Relaxed point defects in CaAlSnN3 (Cc)

Each is one defect in a periodic cell, named by the atoms that it adds and removes. Nearby atoms may have rearranged, and its site needn't be the most stable one. Unless it was free, the lattice is the bulk crystal's, which may come from another functional.

Ca in place of one N atom (Al12Ca13N35Sn12, charge -1), loosely relaxed in r2SCAN:
72
Lattice="10.5197 0 -0.0032 -0.0359 0 -10.6854 5.2419 9.0267 -5.3443" pbc="T T T"
N 7.285 8.373 -14.019
N 13.59 8.148 -13.819
N 10.531 7.483 -13.661
N 5.355 4.848 -13.426
Sn 8.589 6.895 -13.348
Ca 5.266 7.274 -13.319
Al 12.253 6.959 -13.207
N 7.248 3.702 -11.339
N 10.772 4.332 -11.321
N 8.354 6.885 -11.272
N 12.471 6.855 -11.343
N 8.262 0.94 -11.108
N 3.238 4.054 -11.136
N 5.33 7.382 -10.862
N 5.185 1.25 -10.782
Ca 5.378 5.015 -10.795
Ca 10.426 2.044 -10.737
Ca 10.466 7.974 -10.715
Sn 3.316 2.085 -10.553
Sn 8.94 4.895 -10.562
Al 12.273 5.131 -10.641
Al 6.868 2.065 -10.47
Sn 13.934 8.004 -10.523
Al 7.052 8.102 -10.547
N 12.389 5.37 -8.762
N 7.283 8.45 -8.721
N 6.87 2.115 -8.532
N 2.994 2.201 -8.5
N 13.72 8.102 -8.461
Ca 4.903 0.674 -8.342
N 10.483 1.692 -8.177
Ca 7.496 4.395 -8.212
N 10.638 7.897 -8.19
N 5.234 4.583 -8.106
Ca 5.366 7.179 -7.968
Al 1.683 0.988 -7.863
Sn 3.27 4.179 -7.916
Al 12.27 7.036 -7.898
Sn 8.704 7.054 -7.946
Sn 8.541 1.082 -7.838
Ca 10.652 4.06 -7.82
Al 5.806 2.957 -7.126
N 12.577 6.727 -6.058
N 1.992 0.768 -6.028
N 5.278 1.459 -5.974
N 6.934 3.668 -5.879
N 8.345 0.939 -5.756
N 3.279 3.992 -5.84
N 8.395 7.109 -5.781
Sn 8.741 4.941 -5.544
N 5.335 7.462 -5.513
Ca 10.56 7.823 -5.459
N 10.809 4.172 -5.406
Ca 10.529 1.846 -5.295
Sn 3.378 2.028 -5.252
Al 12.402 5.075 -5.177
Sn 13.919 8.019 -5.193
Al 7.036 8.222 -5.193
Al 6.974 2.016 -5.075
Ca 5.323 5.145 -5.141
N 8.337 4.988 -3.39
N 12.686 5.359 -3.364
N 7.081 2.167 -3.25
N 3.138 2.171 -3.182
N 10.51 1.735 -2.855
Ca 10.583 4.17 -2.936
Al 1.713 1.04 -2.528
Ca 5.156 1.11 -2.457
Sn 8.627 1.053 -2.492
Al 7.031 3.929 -2.528
Sn 3.495 4.118 -2.52
N 1.915 0.895 -0.663

Ca in place of one N atom (Al12Ca13N35Sn12, charge -3), loosely relaxed in r2SCAN:
72
Lattice="10.5197 0 -0.0032 -0.0359 0 -10.6854 5.2419 9.0267 -5.3443" pbc="T T T"
N 7.179 8.325 -14.03
N 13.582 7.962 -13.802
N 10.532 7.801 -13.646
Ca 5.279 7.103 -13.331
Al 12.115 6.942 -13.204
Sn 8.653 7.097 -13.213
N 7.222 3.742 -11.281
N 12.316 6.69 -11.349
N 8.28 7.536 -11.311
N 3.139 4.01 -11.212
N 8.143 0.812 -11.127
N 11 3.635 -11.107
N 5.122 1.495 -10.81
N 5.306 7.347 -10.838
Ca 10.43 1.515 -10.644
Ca 5.137 4.697 -10.596
Al 12.177 4.983 -10.566
Al 6.913 8.489 -10.59
Sn 3.173 2.061 -10.533
Al 6.865 2.08 -10.479
Sn 13.824 7.828 -10.541
Ca 10.377 7.938 -10.526
Sn 9.245 4.382 -10.339
Ca 7.276 6.036 -9.92
N 12.18 5.336 -8.709
N 7.307 8.355 -8.745
N 6.991 2.108 -8.591
N 2.756 2.186 -8.505
N 13.587 8.004 -8.484
N 10.349 1.479 -8.186
Sn 3.401 4.234 -8.064
N 6.11 5.172 -8.131
Ca 4.969 1.111 -7.976
Ca 5.314 7.326 -7.973
N 10.631 8.081 -7.96
Sn 8.455 0.9 -7.854
Al 7.263 3.813 -7.859
Al 1.56 0.931 -7.842
Ca 10.734 3.781 -7.823
Sn 8.852 6.979 -7.847
Al 12.136 6.994 -7.838
N 1.689 1.132 -5.98
N 7.461 3.606 -5.998
N 12.385 6.742 -5.988
N 3.169 4.105 -5.893
N 8.156 0.738 -5.799
N 8.43 6.968 -5.725
Ca 5.442 4.968 -5.627
N 5.181 1.393 -5.504
N 5.288 7.387 -5.504
N 10.603 4.205 -5.44
Ca 10.518 8.139 -5.407
Ca 10.173 1.901 -5.26
Al 6.916 2.012 -5.16
Sn 3.295 2.155 -5.242
Sn 8.74 5.003 -5.169
Al 12.238 5.084 -5.181
Sn 13.846 7.88 -5.174
Al 7.029 8.076 -5.175
N 7.203 2.277 -3.315
N 12.418 5.287 -3.334
N 2.953 2.233 -3.187
N 8.407 5.095 -3.116
N 10.451 1.485 -2.875
N 5.35 4.726 -2.862
Ca 10.566 3.914 -2.685
Al 1.717 0.942 -2.553
Ca 5.117 1.306 -2.626
Sn 3.4 4.161 -2.572
Sn 8.511 0.942 -2.502
Al 7.037 3.965 -2.446
N 2.013 0.672 -0.728

Ca in place of one N atom (Al12Ca13N35Sn12, charge +2, atomic moments summing to 0.7 μB), loosely relaxed in r2SCAN:
72
Lattice="10.5197 0 -0.0032 -0.0359 0 -10.6854 5.2419 9.0267 -5.3443" pbc="T T T"
N 7.245 8.362 -14.049
N 13.614 8.094 -13.825
N 10.551 7.583 -13.672
N 5.306 4.747 -13.442
Ca 5.273 7.174 -13.351
Sn 8.626 7.043 -13.297
Al 12.241 6.942 -13.218
N 12.466 6.827 -11.35
N 7.237 3.799 -11.189
N 3.132 3.984 -11.192
N 10.714 4.264 -11.154
N 8.454 7.028 -11.239
N 8.299 0.946 -11.123
N 5.347 7.31 -10.876
N 5.213 1.308 -10.785
Ca 5.214 4.967 -10.823
Ca 10.48 1.939 -10.714
Sn 8.92 5.066 -10.709
Ca 10.58 8.125 -10.728
Sn 3.293 2.035 -10.583
Al 12.266 5.124 -10.615
Al 6.912 2.058 -10.458
Sn 13.96 7.965 -10.533
Al 7.031 8.096 -10.54
N 12.418 5.36 -8.744
N 7.28 8.28 -8.691
N 6.972 2.135 -8.528
N 2.968 2.173 -8.533
Ca 7.441 4.412 -8.453
N 13.714 8.102 -8.475
Ca 4.955 0.776 -8.358
N 10.462 1.749 -8.171
N 10.656 7.939 -8.213
Ca 10.599 4.119 -7.966
N 5.24 4.537 -7.974
Sn 8.802 7.045 -7.971
Al 1.659 0.983 -7.873
Sn 3.249 4.115 -7.89
Al 12.277 7.043 -7.896
Ca 5.307 7.14 -7.945
Sn 8.571 1.012 -7.832
Al 5.978 2.982 -7.106
N 1.979 0.754 -6.028
N 7.246 3.729 -5.967
N 12.52 6.762 -6.048
N 5.354 1.65 -5.918
N 8.364 0.901 -5.754
N 3.071 3.975 -5.835
N 8.376 6.99 -5.831
N 10.556 4.334 -5.53
N 5.313 7.366 -5.504
Ca 10.548 7.89 -5.457
Ca 10.521 1.911 -5.366
Sn 3.367 2.026 -5.273
Sn 8.653 5.034 -5.226
Ca 5.233 5.052 -5.203
Al 12.25 5.121 -5.196
Sn 13.911 8.003 -5.2
Al 7.006 8.142 -5.216
Al 7.105 2.08 -5.05
N 12.552 5.293 -3.363
N 3.149 2.091 -3.213
N 7.196 2.25 -3.228
N 8.349 5.071 -3.158
N 10.579 1.696 -2.908
Ca 10.569 4.089 -2.819
Al 1.751 0.939 -2.56
Sn 3.419 4.06 -2.567
Sn 8.695 1.036 -2.505
Ca 5.232 1.18 -2.477
Al 7.017 3.955 -2.427
N 1.956 0.783 -0.702

Ca in place of one N atom (Al12Ca13N35Sn12, charge +4, atomic moments summing to 0.6 μB), loosely relaxed in r2SCAN:
72
Lattice="10.5197 0 -0.0032 -0.0359 0 -10.6854 5.2419 9.0267 -5.3443" pbc="T T T"
N 7.246 8.173 -14.058
N 13.578 8.052 -13.863
N 10.523 7.773 -13.519
Ca 5.228 6.997 -13.419
Al 12.181 6.948 -13.182
Sn 8.685 6.959 -13.184
N 7.246 3.685 -11.346
N 12.387 6.736 -11.331
N 3.07 3.943 -11.164
Ca 10.366 1.664 -11.074
N 8.367 6.883 -11.126
N 5.27 7.232 -10.988
N 10.57 4.091 -10.825
N 5.204 1.367 -10.73
Ca 5.267 4.85 -10.724
Sn 13.912 7.903 -10.652
Ca 10.49 7.99 -10.7
Sn 3.272 1.979 -10.598
Al 12.201 5.06 -10.568
Al 6.912 7.997 -10.597
Al 6.952 2.039 -10.549
Sn 8.677 4.894 -10.534
N 7.055 8.311 -8.757
N 7.279 2.28 -8.7
N 2.696 2.198 -8.574
Ca 10.953 3.315 -8.636
N 12.337 5.243 -8.648
N 13.666 8.06 -8.593
N 8.452 5.097 -8.466
N 5.293 4.631 -8.239
N 10.511 7.733 -8.18
Ca 5.258 1.172 -8.055
Ca 5.214 7.037 -8.01
Al 12.297 7.052 -7.957
Sn 8.495 7.184 -7.996
Sn 8.603 0.969 -7.894
Al 7.033 3.961 -7.852
Sn 3.369 4.105 -7.862
Al 2.064 0.68 -7.794
Ca 10.446 5.505 -7.149
N 12.376 6.651 -6.066
N 1.916 0.703 -6.007
N 7.191 3.702 -6.011
N 8.437 6.839 -5.891
N 8.345 0.872 -5.845
N 3.083 3.897 -5.822
N 5.253 1.308 -5.623
N 5.283 7.269 -5.534
N 10.548 4.168 -5.344
Ca 5.246 4.854 -5.327
Ca 10.501 8.049 -5.258
Ca 10.479 1.835 -5.164
Sn 3.379 1.954 -5.197
Al 6.933 2.031 -5.223
Sn 13.853 7.868 -5.246
Al 7.016 7.983 -5.236
Sn 8.57 4.861 -5.113
Al 12.27 4.995 -5.097
N 7.166 2.232 -3.373
N 12.496 5.283 -3.295
N 3.045 2.078 -3.159
N 8.373 5.026 -3.092
N 5.312 4.64 -2.859
N 10.489 1.658 -2.757
Ca 10.549 4.055 -2.659
Sn 8.55 0.978 -2.614
Ca 5.216 1.117 -2.598
Al 1.696 0.923 -2.544
Al 6.984 3.889 -2.494
Sn 3.402 4.042 -2.53
N 1.984 0.642 -0.703
N 8.21 0.769 -0.563

Ca in place of one N atom (Al12Ca13N35Sn12, charge -2, atomic moments summing to 0.5 μB), loosely relaxed in r2SCAN:
72
Lattice="10.5197 0 -0.0032 -0.0359 0 -10.6854 5.2419 9.0267 -5.3443" pbc="T T T"
N 7.179 8.347 -13.986
N 13.632 8.013 -13.787
N 10.541 7.787 -13.607
Ca 5.298 7.044 -13.369
Al 12.16 6.959 -13.204
Sn 8.648 7.087 -13.242
N 12.4 6.738 -11.359
N 7.243 3.78 -11.309
N 10.782 4.03 -11.343
N 3.034 3.925 -11.214
N 8.321 7.061 -11.233
N 8.254 0.866 -11.119
N 5.328 7.248 -10.874
N 5.212 1.496 -10.839
Ca 5.086 4.705 -10.841
Ca 10.472 1.799 -10.741
Al 12.155 5.039 -10.597
Al 6.986 8.258 -10.618
Sn 3.272 2.004 -10.508
Al 6.938 2.106 -10.476
Sn 9.086 4.671 -10.51
Ca 10.436 7.904 -10.499
Sn 13.899 7.865 -10.547
Ca 7.023 5.933 -9.518
N 12.054 5.37 -8.747
N 7.227 8.258 -8.713
N 7.108 2.115 -8.593
N 2.989 2.17 -8.471
N 13.604 8.039 -8.499
N 10.462 1.682 -8.234
Sn 3.376 4.294 -8.059
N 5.696 4.872 -8.052
Ca 5.104 1.092 -7.953
N 10.65 8.116 -7.953
Al 1.644 0.999 -7.871
Sn 8.602 0.953 -7.855
Ca 10.413 4.051 -7.863
Al 12.15 7.015 -7.854
Sn 8.886 7.042 -7.8
Ca 5.188 7.246 -7.825
Al 7.115 3.755 -7.702
N 1.85 0.892 -6.015
N 12.46 6.756 -6.009
N 7.275 3.627 -5.861
N 3.131 4.02 -5.9
N 8.31 0.807 -5.787
N 8.459 7.054 -5.683
N 5.238 1.293 -5.485
N 10.566 4.244 -5.462
Ca 5.307 4.89 -5.417
N 5.312 7.323 -5.438
Ca 10.577 8.132 -5.384
Ca 10.388 1.882 -5.311
Sn 3.345 2.069 -5.279
Sn 8.66 5.028 -5.262
Al 12.242 5.082 -5.226
Sn 13.888 7.929 -5.154
Al 6.958 1.97 -5.113
Al 7.019 8.114 -5.142
N 12.439 5.314 -3.379
N 7.222 2.256 -3.281
N 2.965 2.139 -3.23
N 8.332 5.125 -3.193
N 10.489 1.546 -2.874
Ca 10.489 3.988 -2.884
N 5.273 4.637 -2.805
Al 1.708 0.897 -2.56
Ca 5.151 1.33 -2.615
Sn 3.299 4.073 -2.585
Sn 8.571 0.966 -2.507
Al 7.028 3.957 -2.482
N 1.973 0.722 -0.696

Ca in place of one Al atom (Al11Ca13N36Sn12, charge -1), loosely relaxed in r2SCAN:
72
Lattice="10.5197 0 -0.0032 -0.0359 0 -10.6854 5.2419 9.0267 -5.3443" pbc="T T T"
N 7.16 8.275 -14.028
N 13.568 8.183 -13.873
N 10.466 7.684 -13.611
Ca 5.174 7.144 -13.349
Sn 8.581 7.032 -13.229
Al 12.192 7.038 -13.23
N 6.995 3.72 -11.364
N 12.382 7.138 -11.413
N 3.431 3.773 -11.258
N 8.344 0.974 -11.184
N 8.265 6.882 -11.178
N 10.242 4.043 -11.001
N 5.238 7.388 -10.867
N 5.339 1.11 -10.808
Ca 10.51 1.819 -10.66
Ca 12.204 5.047 -10.659
Ca 10.404 7.962 -10.661
Sn 3.466 1.881 -10.566
Sn 8.494 4.885 -10.595
Ca 5.242 5.011 -10.605
Al 6.932 2.046 -10.53
Al 6.949 8.082 -10.538
Sn 13.87 8.119 -10.541
N 7.196 2.297 -8.674
N 7.206 8.279 -8.688
N 3.128 2.062 -8.501
N 8.288 5.089 -8.52
N 13.561 8.145 -8.467
N 12.4 5.241 -8.429
N 10.579 1.718 -8.17
N 10.521 7.698 -8.171
N 5.258 4.767 -8.142
Ca 5.277 1.023 -8.042
Ca 10.441 4.099 -7.991
Ca 5.206 7.169 -8.019
Al 1.741 0.929 -7.867
Sn 8.65 1.1 -7.866
Sn 8.608 7.033 -7.896
Sn 3.364 4.03 -7.838
Al 6.931 3.962 -7.848
Al 12.216 6.952 -7.794
N 2.017 0.71 -6.02
N 7.178 3.768 -6.001
N 12.473 6.775 -5.931
N 8.44 1.071 -5.796
N 3.102 3.908 -5.757
N 8.291 6.892 -5.84
N 5.337 1.278 -5.572
N 5.269 7.391 -5.572
N 10.55 4.328 -5.49
Ca 10.606 1.938 -5.361
Ca 5.241 5.005 -5.408
Ca 10.457 7.824 -5.337
Sn 3.442 1.938 -5.222
Al 6.978 2.098 -5.187
Sn 8.622 4.95 -5.195
Sn 13.887 8.044 -5.23
Al 6.968 8.079 -5.2
Al 12.248 5.081 -5.141
N 7.193 2.28 -3.327
N 12.49 5.283 -3.251
N 3.157 2.039 -3.173
N 8.337 5.069 -3.142
N 5.319 4.801 -3.012
N 10.594 1.672 -2.913
Ca 10.483 4.062 -2.692
Ca 5.299 1.033 -2.604
Sn 3.481 4.02 -2.603
Al 1.76 0.93 -2.527
Sn 8.668 1.092 -2.549
Al 6.92 3.964 -2.538
N 2.023 0.711 -0.678

Ca in place of one Sn atom (Al12Ca13N36Sn11, charge -2), loosely relaxed in r2SCAN:
72
Lattice="10.5197 0 -0.0032 -0.0359 0 -10.6854 5.2419 9.0267 -5.3443" pbc="T T T"
N 7.184 8.336 -14.013
N 13.579 8.1 -13.848
N 10.532 7.674 -13.563
Ca 5.236 7.139 -13.351
Al 12.213 6.937 -13.205
Sn 8.598 7.065 -13.191
N 6.927 3.612 -11.434
N 12.497 6.724 -11.361
N 8.277 0.91 -11.173
N 3.253 3.947 -11.16
N 8.349 7.122 -11.176
N 10.723 4.164 -10.916
N 5.285 7.381 -10.876
N 5.212 1.126 -10.767
Ca 10.467 1.908 -10.688
Ca 10.497 7.88 -10.673
Sn 3.365 1.967 -10.554
Ca 8.599 4.905 -10.624
Ca 5.299 4.991 -10.64
Al 12.295 5.011 -10.564
Sn 13.884 7.984 -10.565
Al 6.857 2.036 -10.546
Al 6.975 8.168 -10.544
N 7.139 2.268 -8.674
N 12.516 5.305 -8.697
N 7.216 8.325 -8.669
N 3.058 2.115 -8.49
N 13.601 8.121 -8.499
N 8.385 5.065 -8.324
N 10.499 1.714 -8.205
N 5.301 4.769 -8.154
N 10.549 7.72 -8.169
Ca 10.524 4.122 -8.094
Ca 5.197 1.024 -8.049
Ca 5.257 7.16 -8.024
Sn 8.592 1.053 -7.905
Sn 3.397 4.072 -7.881
Sn 8.624 7.028 -7.895
Al 12.24 6.958 -7.864
Al 1.673 0.98 -7.845
Al 6.984 3.96 -7.828
N 1.863 0.854 -5.979
N 7.166 3.718 -5.963
N 12.501 6.727 -6.013
N 8.306 0.91 -5.845
N 3.108 3.941 -5.819
N 8.324 6.957 -5.803
N 5.253 1.247 -5.568
N 5.294 7.371 -5.551
N 10.546 4.336 -5.55
Ca 10.434 1.968 -5.354
Ca 5.25 4.983 -5.392
Ca 10.497 7.825 -5.33
Sn 3.379 1.973 -5.21
Al 6.919 2.035 -5.204
Sn 8.617 4.971 -5.231
Al 12.239 5.061 -5.186
Sn 13.896 7.987 -5.223
Al 6.981 8.121 -5.181
N 7.166 2.233 -3.367
N 12.489 5.265 -3.334
N 3.115 2.104 -3.138
N 8.34 5.078 -3.139
N 5.294 4.793 -2.995
N 10.539 1.707 -2.885
Ca 5.243 1.057 -2.593
Ca 10.53 4.109 -2.611
Al 1.718 0.967 -2.516
Sn 8.623 1.069 -2.543
Al 6.914 3.924 -2.541
Sn 3.442 4.077 -2.548
N 1.952 0.767 -0.662

Ca in place of one Sn atom (Al12Ca13N36Sn11, charge -1, atomic moments summing to 0.7 μB), loosely relaxed in r2SCAN:
72
Lattice="10.5197 0 -0.0032 -0.0359 0 -10.6854 5.2419 9.0267 -5.3443" pbc="T T T"
N 7.186 8.33 -14.019
N 13.572 8.108 -13.84
N 10.525 7.672 -13.556
Ca 5.227 7.142 -13.36
Al 12.208 6.95 -13.203
Sn 8.595 7.071 -13.181
N 6.931 3.631 -11.418
N 12.472 6.759 -11.347
N 8.278 0.923 -11.162
N 3.17 3.925 -11.18
N 8.357 7.075 -11.16
N 10.809 4.151 -10.955
N 5.277 7.374 -10.878
N 5.212 1.13 -10.781
Ca 10.463 1.817 -10.676
Ca 8.627 4.856 -10.666
Ca 10.476 7.942 -10.669
Ca 5.284 4.984 -10.644
Sn 13.887 8.009 -10.56
Sn 3.368 1.943 -10.543
Al 6.848 2.04 -10.543
Al 12.364 5.092 -10.526
Al 6.981 8.14 -10.543
N 7.136 2.269 -8.678
N 12.505 5.311 -8.678
N 7.216 8.314 -8.67
N 3.056 2.119 -8.488
N 13.595 8.134 -8.499
N 8.431 5.036 -8.37
N 10.504 1.714 -8.21
N 5.306 4.777 -8.162
N 10.541 7.719 -8.179
Ca 5.2 1.026 -8.04
Ca 10.544 4.1 -7.977
Ca 5.247 7.167 -8.019
Sn 8.587 1.061 -7.904
Sn 3.408 4.072 -7.879
Sn 8.625 7.005 -7.915
Al 12.233 6.978 -7.861
Al 1.679 0.971 -7.844
Al 6.999 3.967 -7.848
N 1.874 0.826 -5.983
N 7.168 3.731 -5.978
N 12.483 6.736 -6.013
N 8.306 0.925 -5.846
N 3.101 3.941 -5.823
N 8.314 6.939 -5.82
N 5.254 1.273 -5.567
N 10.546 4.32 -5.483
N 5.28 7.389 -5.544
Ca 5.249 4.995 -5.398
Ca 10.442 1.93 -5.344
Ca 10.478 7.834 -5.334
Sn 3.373 1.972 -5.214
Al 6.922 2.054 -5.205
Sn 8.605 4.97 -5.22
Al 12.248 5.073 -5.184
Sn 13.876 7.989 -5.217
Al 6.981 8.106 -5.184
N 7.17 2.251 -3.368
N 12.492 5.279 -3.332
N 3.105 2.105 -3.145
N 8.345 5.075 -3.118
N 5.292 4.795 -2.991
N 10.541 1.708 -2.849
Ca 10.537 4.096 -2.758
Ca 5.245 1.063 -2.604
Sn 3.44 4.076 -2.573
Al 1.726 0.956 -2.514
Sn 8.609 1.079 -2.535
Al 6.907 3.931 -2.534
N 1.954 0.758 -0.66

Al in place of one N atom (Al13Ca12N35Sn12, charge +2), relaxed in r2SCAN:
72
Lattice="10.5197 0 -0.0032 -0.0359 0 -10.6854 5.2419 9.0267 -5.3443" pbc="T T T"
N 7.223 8.369 -13.943
N 13.622 8.1 -13.703
N 10.598 7.725 -13.64
Ca 5.298 7.03 -13.35
Sn 8.696 7.099 -13.308
Al 12.217 6.935 -13.178
N 7.307 3.573 -11.53
N 12.478 6.72 -11.334
N 8.431 7.052 -11.261
N 8.322 0.825 -11.164
N 2.862 3.816 -11.237
Ca 5.151 4.464 -11.023
N 5.238 1.421 -10.841
N 5.413 7.07 -10.789
Ca 10.446 1.962 -10.728
N 10.385 4.399 -10.728
Al 7.061 8.17 -10.677
Al 6.999 2.032 -10.566
Sn 8.418 5.028 -10.558
Ca 10.548 7.928 -10.612
Sn 13.962 7.889 -10.556
Sn 3.267 1.9 -10.542
Al 12.148 5.072 -10.518
Al 6.369 6.245 -9.326
N 7.251 2.33 -8.707
N 12.455 5.322 -8.674
N 7.077 7.953 -8.691
N 3.128 2.176 -8.467
N 13.595 8.124 -8.543
N 10.557 1.762 -8.269
N 5.406 5.019 -8.24
Ca 5.256 1.033 -8.077
Ca 10.501 4.111 -8.057
N 10.59 7.881 -8.081
Al 1.702 1.022 -7.852
Sn 8.692 1.065 -7.866
Sn 3.403 4.169 -7.895
Al 12.238 7.014 -7.851
Al 6.902 3.907 -7.838
Sn 8.807 6.854 -7.782
Ca 5.005 7.482 -7.455
N 7.268 3.737 -6.053
N 1.887 0.834 -5.99
N 12.554 6.746 -6.013
N 8.438 0.86 -5.82
N 3.181 3.977 -5.835
N 8.405 7.008 -5.696
N 5.323 1.292 -5.642
N 10.581 4.307 -5.582
Ca 10.565 8.011 -5.416
Sn 3.436 1.978 -5.299
Al 7.018 2.009 -5.268
Ca 10.496 1.988 -5.268
Ca 5.315 4.893 -5.212
Sn 8.696 5.01 -5.244
Al 12.244 5.081 -5.21
N 5.293 7.259 -5.214
Al 6.998 8.083 -5.077
Sn 13.868 7.951 -5.036
N 7.229 2.253 -3.446
N 12.429 5.258 -3.346
N 3.051 1.962 -3.244
N 8.315 5.127 -3.204
N 10.545 1.64 -2.806
N 5.234 4.563 -2.793
Ca 5.249 1.184 -2.658
Al 1.705 0.823 -2.556
Sn 8.593 1.059 -2.559
Sn 3.262 3.944 -2.612
Al 7.02 3.896 -2.616
Ca 10.438 4.115 -2.586
N 1.91 0.654 -0.693

Al in place of one N atom (Al13Ca12N35Sn12, charge +4), loosely relaxed in r2SCAN:
72
Lattice="10.5197 0 -0.0032 -0.0359 0 -10.6854 5.2419 9.0267 -5.3443" pbc="T T T"
Al 5.015 7.034 -14.334
N 13.899 7.994 -13.931
N 6.794 8.059 -13.941
N 10.631 7.912 -13.623
Sn 8.779 7.171 -13.336
Al 12.314 7.03 -13.247
Ca 6.354 6.294 -12.172
N 7.041 3.954 -11.418
N 12.481 6.801 -11.393
N 8.26 1.02 -11.268
N 2.994 3.953 -11.246
N 8.342 7.076 -11.223
Ca 10.412 2.004 -10.876
N 5.228 1.456 -10.829
N 10.49 4.353 -10.827
Ca 10.549 8.039 -10.714
Sn 3.277 1.997 -10.598
Al 6.942 2.187 -10.576
Sn 8.614 5.067 -10.554
Al 12.192 5.133 -10.57
Sn 13.937 7.979 -10.573
N 5.327 7.234 -10.485
Al 6.971 8.213 -10.361
Ca 5 4.719 -10.323
N 7.366 2.287 -8.736
N 12.464 5.304 -8.716
N 7.232 8.397 -8.567
N 2.84 2.019 -8.538
N 8.256 5.207 -8.516
N 13.597 8.143 -8.506
N 10.539 7.776 -8.23
Ca 5.288 1.284 -8.07
Ca 10.433 4.246 -8.052
N 5.21 4.509 -8.054
Ca 5.25 7.079 -8.029
Sn 8.912 1.078 -7.946
Al 7.025 3.923 -7.862
Al 12.211 6.994 -7.911
Sn 8.65 7.139 -7.852
Al 1.681 0.768 -7.8
Sn 3.216 3.979 -7.835
N 12.404 6.785 -6.055
N 1.816 0.786 -5.968
N 7.284 3.75 -6.027
N 8.39 0.903 -5.893
N 2.978 3.917 -5.803
N 8.35 7.017 -5.771
N 5.256 1.391 -5.599
N 10.516 4.356 -5.606
Ca 5.214 4.745 -5.575
N 5.207 7.281 -5.497
Ca 10.514 8.061 -5.415
Sn 13.773 8.087 -5.395
Al 6.99 2.066 -5.271
Sn 3.341 1.979 -5.197
Ca 10.453 2.036 -5.201
Sn 8.641 5.03 -5.228
Al 12.175 5.126 -5.211
Al 6.925 8.097 -5.236
N 7.171 2.321 -3.406
N 12.429 5.362 -3.373
N 3.117 2.184 -3.129
N 5.257 5.113 -3.105
N 8.375 5.195 -3.14
N 10.537 1.817 -2.781
Ca 5.239 1.119 -2.683
Al 7.006 3.98 -2.657
Sn 8.623 1.089 -2.635
Sn 3.378 4.192 -2.605
Ca 10.532 4.196 -2.632
Al 1.716 1.04 -2.475
N 1.873 0.759 -0.614

Al in place of one N atom (Al13Ca12N35Sn12, charge +6), loosely relaxed in r2SCAN:
72
Lattice="10.5197 0 -0.0032 -0.0359 0 -10.6854 5.2419 9.0267 -5.3443" pbc="T T T"
Al 5.049 7.013 -14.345
N 13.895 7.965 -13.962
N 6.797 8.06 -13.949
N 10.649 7.96 -13.606
Sn 8.821 7.134 -13.335
Al 12.274 6.991 -13.237
Ca 6.365 6.293 -12.168
N 7.06 3.957 -11.423
N 12.478 6.815 -11.391
N 8.269 1.01 -11.253
N 2.992 3.969 -11.259
N 8.354 7.084 -11.235
Ca 10.417 2.013 -10.918
N 5.221 1.485 -10.792
N 10.494 4.353 -10.802
Ca 10.546 8.062 -10.713
Sn 3.258 2.017 -10.633
Al 6.94 2.195 -10.641
Sn 8.622 5.081 -10.555
Al 12.195 5.137 -10.574
N 5.346 7.217 -10.47
Sn 13.957 7.909 -10.516
Al 6.982 8.207 -10.357
Ca 5.009 4.694 -10.328
N 7.378 2.32 -8.769
N 12.493 5.336 -8.731
N 2.794 2.05 -8.568
N 7.243 8.406 -8.572
N 8.24 5.228 -8.521
N 13.624 8.147 -8.471
N 10.547 7.778 -8.238
Ca 5.168 1.37 -8.099
N 5.212 4.444 -8.058
Ca 10.445 4.363 -8.056
Ca 5.299 7.05 -8.026
Sn 8.413 0.861 -7.878
Al 12.215 7.008 -7.909
Al 1.902 0.677 -7.77
Sn 3.2 4.004 -7.827
Al 7.03 3.968 -7.841
Sn 8.658 7.158 -7.847
N 12.393 6.78 -6.057
N 1.817 0.789 -5.968
N 7.301 3.743 -6.026
N 8.389 0.874 -5.858
N 2.978 3.922 -5.8
N 8.369 7.02 -5.767
N 5.254 1.42 -5.629
N 10.523 4.344 -5.625
Ca 5.215 4.728 -5.567
N 5.223 7.269 -5.499
Sn 13.802 8.058 -5.471
Ca 10.526 8.078 -5.405
Sn 3.343 1.998 -5.176
Ca 10.466 2.048 -5.179
Al 6.959 2.099 -5.237
Sn 8.658 5.032 -5.236
Al 12.172 5.122 -5.215
Al 6.942 8.099 -5.248
N 7.167 2.316 -3.391
N 12.427 5.358 -3.378
N 3.122 2.193 -3.119
N 5.268 5.119 -3.109
N 8.394 5.186 -3.149
N 10.54 1.823 -2.778
Ca 5.231 1.115 -2.668
Al 7.014 3.986 -2.66
Sn 8.631 1.098 -2.626
Sn 3.388 4.201 -2.609
Ca 10.542 4.184 -2.62
Al 1.719 1.04 -2.481
N 1.868 0.76 -0.622
